Relaxed structures: amorphous In39Sn26Zn26Al9 oxide

A learned potential made each cell by melting and quenching, and DFT then relaxed it at 0 K.

A cell of the glass, with its volume free (Al4In16O60Sn10Zn10), relaxed in r2SCAN+rVV10:
100
Lattice="10.78 0 0 0 10.78 0 0 0 10.78" pbc="T T T"
O 10.428 8.551 0.036
O 9.597 3.38 0.245
Zn 2.941 7.664 0.243
O 7.915 5.445 0.325
Sn 6.158 9.719 0.269
In 8.1 1.841 0.379
O 1.687 3.628 0.379
Sn 6.21 6.607 0.407
O 4.813 8.11 0.463
O 1.863 0.65 0.717
Sn 0.403 2.057 0.754
O 5.206 4.802 1.327
O 6.356 2.149 1.386
Al 9.047 4.628 1.412
O 4.704 10.778 1.447
O 2.862 6.165 1.534
O 9.587 0.935 1.621
Sn 3.201 4.252 1.556
O 1.876 8.505 1.683
In 10.768 7.545 1.805
O 3.662 2.381 1.897
O 10.407 5.52 1.981
O 7.14 10.268 1.979
In 2.72 10.29 2.253
O 6.651 6.788 2.364
Al 6.044 0.865 2.608
Zn 9.018 10.099 2.575
O 0.183 2.939 2.696
O 8.175 3.906 2.742
In 6.318 4.774 3.171
O 9.377 8.329 3.228
In 2.885 7.261 3.295
In 9.158 2.112 3.546
O 2.448 4.303 3.475
O 3.858 9.02 3.472
O 1.784 0.608 3.786
O 0.909 6.834 3.755
In 3.156 2.152 3.924
Sn 0.314 4.713 3.853
O 4.827 0.812 4.005
O 7.237 1.371 4.085
In 7.415 7.64 4.097
O 9.767 0.154 4.391
O 4.885 3.771 4.358
Al 4.751 9.921 4.629
O 6.411 9.387 4.65
O 9.59 5.913 4.792
O 6.776 5.847 4.932
Al 0.677 0.035 5.025
O 9.83 3.321 5.088
Sn 10.42 7.691 5.182
O 1.04 9.112 5.244
O 3.469 6.756 5.26
Zn 5.904 2.325 5.413
Sn 3.339 4.757 5.438
O 1.317 4.778 5.621
In 7.964 10.491 5.607
O 8.613 8.391 5.84
O 3.076 2.747 5.91
In 8.301 4.766 5.946
O 3.716 9.996 6.042
O 0.806 0.809 6.588
In 2.516 8.269 6.63
O 6.849 3.47 6.705
O 8.628 1.118 6.978
In 10.348 2.335 6.973
O 0.612 7.085 6.976
O 5.169 1.488 7.236
Zn 0.531 5.126 7.312
O 4.044 4.79 7.385
O 6.631 9.954 7.43
O 9.614 4.132 7.572
Zn 6.011 4.904 7.722
O 7.664 6.082 7.778
Sn 4.577 10.274 7.821
Sn 3.367 2.738 7.9
O 4.262 8.221 7.919
In 7.664 8.179 8.013
In 7.042 1.392 8.235
O 1.502 3.546 8.23
O 9.549 8.936 8.373
O 1.654 9.161 8.439
Zn 1.127 0.224 8.509
O 2.982 0.842 8.581
Zn 3.983 6.478 8.698
Sn 0.314 7.785 9.008
In 8.655 4.805 9.263
O 10.477 5.893 9.411
O 7.295 3.059 9.519
O 2.203 6.643 9.526
O 5.495 5.613 9.565
O 10.596 1.099 9.704
O 5.149 10.768 9.67
O 4.147 3.036 9.768
Zn 1.33 4.851 9.774
Zn 9.556 10.155 9.931
O 7.734 0.152 10.016
O 7.177 8.162 10.18
Zn 5.779 3.627 10.633
In 3.74 1.25 10.745

A cell of the glass, with its volume free (Al3In15O60Sn11Zn11), relaxed in r2SCAN+rVV10:
100
Lattice="10.7864 0 0 0 10.7864 0 0 0 10.7864" pbc="T T T"
O 6.959 1.56 0.1
Zn 1.831 2.994 0.223
O 4.197 10.782 0.175
Zn 6.699 4.493 0.377
Sn 10.588 8.458 0.496
Al 8.588 2.108 0.63
In 10.293 5.113 0.766
O 8.554 3.847 0.857
O 0.952 6.861 0.911
In 7.529 7.627 0.918
O 6.307 9.307 0.939
Sn 2.339 10.337 0.876
Sn 5.123 1.771 0.982
O 8.866 0.662 1.575
O 3.327 2.717 1.611
O 3.682 5.833 1.557
O 0.483 9.98 1.637
O 6.952 5.906 1.688
O 3.49 8.696 1.705
O 0.598 3.265 1.805
O 5.891 3.458 1.895
O 9.191 8.54 2.123
In 2.32 7.056 2.489
O 2.772 0.253 2.672
Sn 5.065 9.51 2.663
O 5.456 0.7 2.764
O 10.412 5.541 2.828
In 4.19 4.42 2.89
Sn 9.687 10.463 3.067
In 1.89 2.014 3.184
In 7.465 4.565 3.194
Al 10.693 3.914 3.351
O 9.117 3.236 3.634
O 6.562 8.637 3.642
In 9.987 7.31 3.816
O 1.152 8.248 3.766
O 0.332 0.631 4.022
O 5.591 5.511 4.138
O 2.708 5.743 4.103
O 8.269 0.636 4.359
O 8.267 6.226 4.434
In 1.973 10 4.426
O 1.109 3.42 4.513
O 4.117 9.652 4.546
O 4.124 3.2 4.633
In 4.662 1.196 4.736
O 6.825 3.211 4.843
O 9.388 9.131 4.823
Zn 6.477 7.069 4.943
O 2.6 1.047 5.245
In 7.315 9.831 5.24
Sn 8.509 2.33 5.365
Sn 5.443 4.354 5.804
O 0.089 6.657 5.769
Sn 2.099 6.017 5.941
O 5.863 0.386 6.208
O 9.635 3.72 6.319
In 1.581 2.539 6.366
In 8.903 5.705 6.368
O 6.322 8.451 6.455
Zn 10.426 8.571 6.462
Zn 4.515 9.257 6.461
O 6.741 5.714 6.644
O 2.778 7.822 6.558
O 3.906 5.112 6.93
O 1.355 4.58 7.168
O 8.245 1.761 7.337
O 5.791 3.192 7.447
O 8.959 7.669 7.43
O 0.744 9.622 7.599
O 0.214 1.804 7.737
O 3.095 2.308 7.737
In 6.341 1.3 8.131
Zn 7.445 8.618 8.122
O 3.733 9.899 8.216
Sn 9.568 3.109 8.35
Sn 2.209 8.42 8.424
O 8.675 4.989 8.507
Sn 4.208 3.755 8.558
Zn 6.719 5.871 8.557
O 0.941 6.781 8.737
Al 1.352 5.078 8.845
Zn 9.728 6.713 8.899
Zn 3.279 0.876 9.016
O 6.72 10.235 8.99
In 0.049 0.235 9.153
O 3.721 7.582 9.501
O 6.713 7.536 9.628
O 4.748 2.151 9.724
O 0.153 4.156 9.737
O 5.473 4.937 9.732
O 2.742 4.51 9.775
O 9.44 1.796 9.891
In 5.109 9.089 9.879
O 9.448 9.609 10.03
O 1.454 9.245 10.159
O 1.719 1.1 10.343
Zn 3.949 6.034 10.538
O 9.311 6.871 10.757
Zn 7.788 10.496 10.773

A cell of the glass, with its volume free (Al4In16O60Sn10Zn10), relaxed in r2SCAN+rVV10:
100
Lattice="10.8566 0 0 0 10.8566 0 0 0 10.8566" pbc="T T T"
Zn 1.121 2.611 0.048
O 3.03 6.386 0.064
O 8.139 6.938 0.275
Zn 1.558 9.994 0.27
Sn 4.239 1.573 0.426
O 10.179 5.076 0.395
O 8.164 0.316 0.564
Al 9.858 0.658 0.938
O 5.62 6.465 0.968
In 10.227 7.187 0.966
O 5.22 10.814 1.285
In 4.729 8.634 1.393
O 5.785 2.484 1.479
O 7.808 4.515 1.521
O 2.833 9.426 1.547
In 5.304 4.444 1.581
Al 2.628 6.268 1.748
O 0.313 10.673 1.707
O 1.077 3.433 1.827
O 3.101 1.678 2.113
In 7.275 1.344 2.249
In 9.914 3.863 2.232
Sn 7.307 6.538 2.196
O 1.044 6.896 2.157
O 9.523 1.812 2.281
O 3.409 4.843 2.486
O 6.417 8.303 2.695
O 9.104 7.046 2.842
Zn 3.513 10.806 2.843
O 3.555 7.391 2.877
Zn 1.783 8.469 3.196
Sn 2.516 3.242 3.262
O 6.104 5.403 3.439
In 0.335 0.616 3.563
O 7.696 10.738 3.617
O 7.583 2.617 3.945
O 10.173 4.526 4.138
O 1.987 10.216 4.111
O 4.741 10.198 4.25
O 1.158 2.294 4.425
Sn 6.534 9.381 4.411
O 4.179 2.904 4.505
In 4.503 6.617 4.488
In 9.976 6.529 4.642
O 0.796 7.755 4.9
In 6.307 3.778 4.953
O 9.973 10.808 5.069
O 2.14 4.613 5.225
In 8.288 1.195 5.338
O 6.106 7.679 5.4
Sn 0.256 3.605 5.766
In 3.378 10.109 5.783
O 4.891 5.084 5.895
O 3.264 7.775 6.064
In 0.106 9.351 6.088
Zn 1.745 6.38 6.168
O 9.2 7.744 6.241
O 7.097 10.326 6.161
O 9.585 2.514 6.445
Sn 3.474 3.374 6.352
O 7.867 5.217 6.449
O 10.72 5.502 6.512
O 6.735 2.344 6.662
O 3.86 1.342 6.863
O 1.703 10.376 6.946
In 6.209 6.307 7.023
O 1.63 2.843 7.136
Zn 8.245 3.484 7.499
Al 9.264 6.287 7.468
In 5.747 0.61 7.593
In 8.201 9.204 7.567
O 4.507 9.664 7.603
O 10.164 9.71 8.039
O 4.255 3.869 8.14
O 2.319 6.264 8.118
Sn 3.37 8.08 8.137
In 2.159 1.082 8.196
O 7.62 7.336 8.307
O 9.299 4.846 8.614
O 4.855 6.776 8.635
O 10.466 7.061 8.669
O 7.484 10.773 8.729
Al 0.186 8.628 9.128
Zn 0.326 5.336 9.174
Zn 5.802 3.227 9.276
O 1.949 8.945 9.258
Zn 8.751 1.177 9.461
O 7.807 2.862 9.506
Sn 3.251 5.019 9.489
O 5.336 1.288 9.604
O 6.583 5.1 9.604
O 1.547 4.015 9.659
Sn 6.421 7.075 9.99
O 2.428 1.065 10.277
O 10.448 1.469 10.338
Sn 8.383 4.626 10.391
O 5.661 8.834 10.371
Zn 6.525 10.571 10.514
O 4.238 3.67 10.734
O 10.649 8.902 10.797

A cell of the glass, with its volume free (Al3In15O60Sn11Zn11), relaxed in r2SCAN+rVV10:
100
Lattice="10.8532 0 0 0 10.8532 0 0 0 10.8532" pbc="T T T"
In 2.424 2.63 0.17
Zn 9.441 0.652 0.495
Zn 7.885 4.09 0.635
O 3.588 1.044 0.719
O 3.225 7.887 0.818
Sn 1.346 9.099 0.863
O 7.493 0.58 0.96
In 10.497 6.239 1.054
Sn 6.852 9.481 1.108
O 3.356 4.192 1.232
O 6.324 7.492 1.333
O 9.042 2.649 1.544
O 10.705 10.438 1.523
O 1.166 2.033 1.768
O 6.625 4.719 1.91
O 5.588 2.036 2.055
Al 10.628 2.923 2.342
Zn 4.934 3.997 2.403
O 0.605 7.782 2.359
O 2.369 9.968 2.375
O 0.208 4.617 2.48
In 4.098 0.512 2.627
In 4.323 8.011 2.62
O 5.45 9.869 2.603
Sn 7.466 1.783 2.661
O 8.07 9.306 2.655
Zn 2.209 4.73 2.849
O 9.092 6.471 2.806
Sn 0.989 0.444 3.1
O 3.82 5.871 3.142
In 7.039 6.315 3.114
In 9.72 8.499 3.411
O 10.424 1.762 3.701
O 2.714 1.048 4.082
O 7.73 3.256 4.098
Zn 9.908 5.297 4.091
O 5.849 7.697 4.057
Zn 1.437 7.823 4.239
O 7.722 0.636 4.255
O 4.748 3.231 4.292
O 1.954 3.609 4.491
O 3.233 8.144 4.477
In 6.882 9.523 4.511
O 0.349 9.822 4.51
Al 3.257 2.495 4.911
O 0.529 6.346 4.99
O 6.458 5.469 5.099
In 4.434 6.269 5.138
O 8.611 8.339 5.148
In 9.079 2.107 5.294
O 5.076 10.364 5.354
O 10.076 4.046 5.535
Sn 6.271 3.586 5.557
Sn 1.114 4.72 5.987
In 3.681 9.027 6.299
O 3.116 5.071 6.398
O 3.916 2.049 6.487
Sn 0.156 10.099 6.552
O 9.788 0.832 6.701
O 7.182 2.145 6.673
O 4.881 7.427 6.793
O 1.599 8.672 6.848
Zn 8.197 7.999 6.962
In 5.795 0.296 7.088
O 7.336 9.725 7.207
O 5.575 4.221 7.472
O 1.312 0.516 7.615
O 1.361 3.526 7.595
Sn 3.661 3.544 7.778
Zn 5.722 6.159 7.893
O 10.041 8.89 7.894
O 4.173 9.983 8.115
O 9.225 3.504 8.223
O 0.268 5.882 8.216
O 7.711 6.577 8.205
In 10.816 1.97 8.292
Zn 9.203 5.392 8.569
Sn 0.841 7.837 8.641
Sn 7.717 2.352 8.716
Zn 2.814 0.424 8.763
Zn 8.315 10.062 8.84
O 6.475 0.824 8.949
O 2.721 7.33 9.051
O 3.729 2.068 9.236
Al 1.158 4.602 9.241
O 2.972 4.581 9.299
O 9.201 0.971 9.433
O 5.17 6.876 9.741
Sn 4.025 8.719 9.76
O 0.658 3.015 9.982
O 2.196 9.814 10.009
O 6.742 3.15 10.238
In 7.236 6.979 10.319
O 8.018 8.923 10.389
O 0.108 8.008 10.538
In 5.436 1.382 10.689
O 8.844 5.605 10.652
O 5.303 9.912 10.7
O 1.205 5.51 10.797
In 3.331 5.941 10.802

A cell of the glass, with its volume free (Al4In16O60Sn10Zn10), relaxed in r2SCAN+rVV10:
100
Lattice="10.7132 0 0 0 10.7132 0 0 0 10.7132" pbc="T T T"
O 6.85 6.843 0.038
In 0.11 3.7 0.142
O 4.303 7.393 0.084
O 6.045 1.95 0.199
O 1.756 4.968 0.49
Sn 0.109 9.058 0.466
Sn 3.899 9.327 0.454
O 8.843 2.36 0.715
O 3.671 0.553 0.905
In 7.599 8.578 0.928
O 8.985 10.045 0.943
O 9.302 4.989 0.991
O 0.555 0.282 1.052
Sn 5.281 6.023 1.206
O 5.848 9.773 1.48
O 3.8 2.831 1.811
Sn 5.387 1.203 1.914
O 0.991 2.827 1.903
O 0.567 7.913 1.989
Zn 10.061 6.388 2.145
In 2.157 1.139 2.192
O 6.295 4.678 2.241
In 9.283 0.86 2.321
In 8.142 3.757 2.329
Sn 2.338 4.326 2.37
O 3.536 5.894 2.421
O 3.5 8.924 2.378
O 8.46 7.514 2.511
O 7.107 1.684 2.903
O 5.535 7.323 2.861
Al 5.231 9.167 3.147
O 0.575 5.191 3.24
Zn 1.717 8.811 3.205
O 4.68 0.362 3.645
O 9.514 2.509 3.672
O 1.637 0.005 3.875
Al 3.862 6.955 3.891
O 6.857 9.665 3.91
Zn 6.376 5.739 4.034
O 9.623 10.175 3.986
O 2.497 3.441 4.248
Sn 8.391 8.472 4.244
O 8.122 4.79 4.262
O 2.252 7.451 4.511
In 0.414 3.525 4.625
Zn 0.673 6.537 4.719
O 4.413 8.648 4.689
In 6.387 0.796 4.886
O 4.61 5.718 4.999
Zn 8.083 2.994 5.133
O 9.783 7.436 5.132
O 7.13 7.247 5.34
In 3.076 10.338 5.334
Sn 10.253 0.235 5.723
O 6.097 2.755 5.664
In 4.058 3.737 5.766
O 8.317 1.103 5.968
O 0.007 5.112 6.043
In 8.637 5.856 6.093
O 3.582 1.447 6.325
O 0.096 2.155 6.269
In 5.438 8.083 6.354
O 6.091 10.196 6.654
O 1.236 10.473 6.71
O 9.123 9.6 6.845
O 8.213 3.847 6.918
O 2.264 4.026 7.147
O 3.586 9.336 7.17
In 1.872 1.986 7.561
Al 6.595 3.325 7.589
O 0.38 7.46 7.649
Sn 7.704 0.124 7.739
O 4.991 4.006 7.664
Sn 1.044 5.503 7.765
O 5.561 6.914 7.941
In 4.592 0.421 8.023
Zn 9.675 3.037 7.956
O 8.387 6.647 8.003
In 1.881 8.801 8.181
O 6.399 1.637 8.291
Sn 9.397 8.304 8.428
Zn 4.365 5.577 8.539
O 2.592 6.484 8.58
O 8.766 1.339 8.994
O 10.316 4.786 8.991
O 3.249 1.608 9.103
O 7.663 9.273 9.068
O 0.501 2.371 9.18
O 0.003 9.74 9.202
O 7.388 3.83 9.328
Zn 5.966 8.095 9.315
O 4.939 9.738 9.528
In 8.391 5.626 9.842
Zn 10.419 0.823 9.969
Al 7.582 2.244 10.075
In 4.175 2.889 10.368
O 4.566 4.865 10.398
O 9.574 7.596 10.376
O 2.058 8.683 10.372
Zn 2.504 6.596 10.584

A cell of the glass, with its volume free (Al4In16O60Sn10Zn10), relaxed in r2SCAN+rVV10:
100
Lattice="10.8695 0 0 0 10.8695 0 0 0 10.8695" pbc="T T T"
In 3.054 1.095 0.04
O 3.978 6.992 0.014
O 4.389 10.281 0.103
In 0.618 3.382 0.192
O 9.139 9.488 0.225
O 6.55 4.372 0.463
Zn 5.704 6.101 0.542
O 10.551 6.84 0.597
O 6.723 7.746 0.59
O 4.778 2.187 0.737
O 8.041 1.381 1.296
O 9.403 3.948 1.288
Sn 10.602 8.711 1.311
O 1.674 9.314 1.263
In 2.626 5.789 1.358
In 3.801 8.741 1.351
O 1.78 1.693 1.627
Zn 5.349 3.681 2.051
O 1.122 4.48 2.059
O 4.532 5.433 2.172
Al 7.05 7.747 2.303
Zn 4.95 1.119 2.355
In 10.023 5.629 2.437
O 10.456 10.394 2.427
O 7.736 6.178 2.711
Sn 1.535 10.846 2.718
In 8.364 10.781 2.686
In 8.408 2.813 2.809
O 2.665 7.328 2.818
O 3.673 10.428 2.76
O 5.395 8.173 2.916
O 8.231 8.8 3.003
O 10.706 7.554 3.181
O 6.314 0.174 3.303
O 4.081 2.62 3.344
In 2.089 3.17 3.499
O 6.638 3.567 3.619
O 9.284 4.363 3.999
Al 1.411 7.841 3.992
In 4.213 6.486 4.097
O 8.996 1.299 4.234
O 1.315 1.269 4.286
O 1.624 9.526 4.275
Sn 5.079 9.797 4.263
Sn 7.545 5.218 4.55
Zn 9.303 8.24 4.541
O 3.024 4.833 4.719
Zn 4.756 3.633 4.831
O 0.693 3.701 4.97
Zn 10.53 2.093 5.173
O 5.672 5.502 5.238
O 8.345 6.84 5.389
O 4.357 8.209 5.387
O 4.109 0.279 5.45
O 1.449 7.031 5.476
In 2.106 0.014 5.813
Zn 8.265 0.015 5.842
O 9.557 9.518 5.929
O 6.395 9.877 5.905
Sn 1.324 5.191 6.064
O 7.465 1.454 6.74
O 4.83 3.043 6.682
In 5.51 0.986 6.79
O 7.649 4.584 6.791
Sn 5.536 8.312 7.038
O 10.463 2.161 7.143
O 2.2 1.56 7.266
Zn 5.725 4.86 7.272
O 10.642 5.565 7.304
O 1.084 9.922 7.321
In 8.707 6.443 7.389
Al 10.26 9.4 7.536
In 8.637 2.921 7.565
O 2.517 4.74 7.624
O 4.863 6.564 7.818
O 7.293 8.025 7.823
Sn 3.356 2.947 8.121
O 4.494 9.538 8.244
O 9.891 7.969 8.527
O 9.75 10.777 8.51
Sn 0.621 1.062 8.604
Zn 2.454 9.259 8.672
O 2.015 7.417 8.765
O 4.864 1.331 8.864
O 4.627 4.252 9.133
Sn 3.396 6.015 9.088
In 0.243 6.335 9.32
O 7.763 2.742 9.486
O 8.049 6.096 9.462
Al 5.29 10.534 9.51
O 7.003 10.339 9.616
O 2.135 2.576 9.696
O 10.24 4.434 9.695
O 1.862 10.753 9.699
In 7.927 8.308 9.818
Zn 5.811 2.863 10.09
In 8.678 0.636 10.258
O 10.497 1.717 10.262
O 1.947 5.222 10.364
Sn 8.39 4.436 10.482
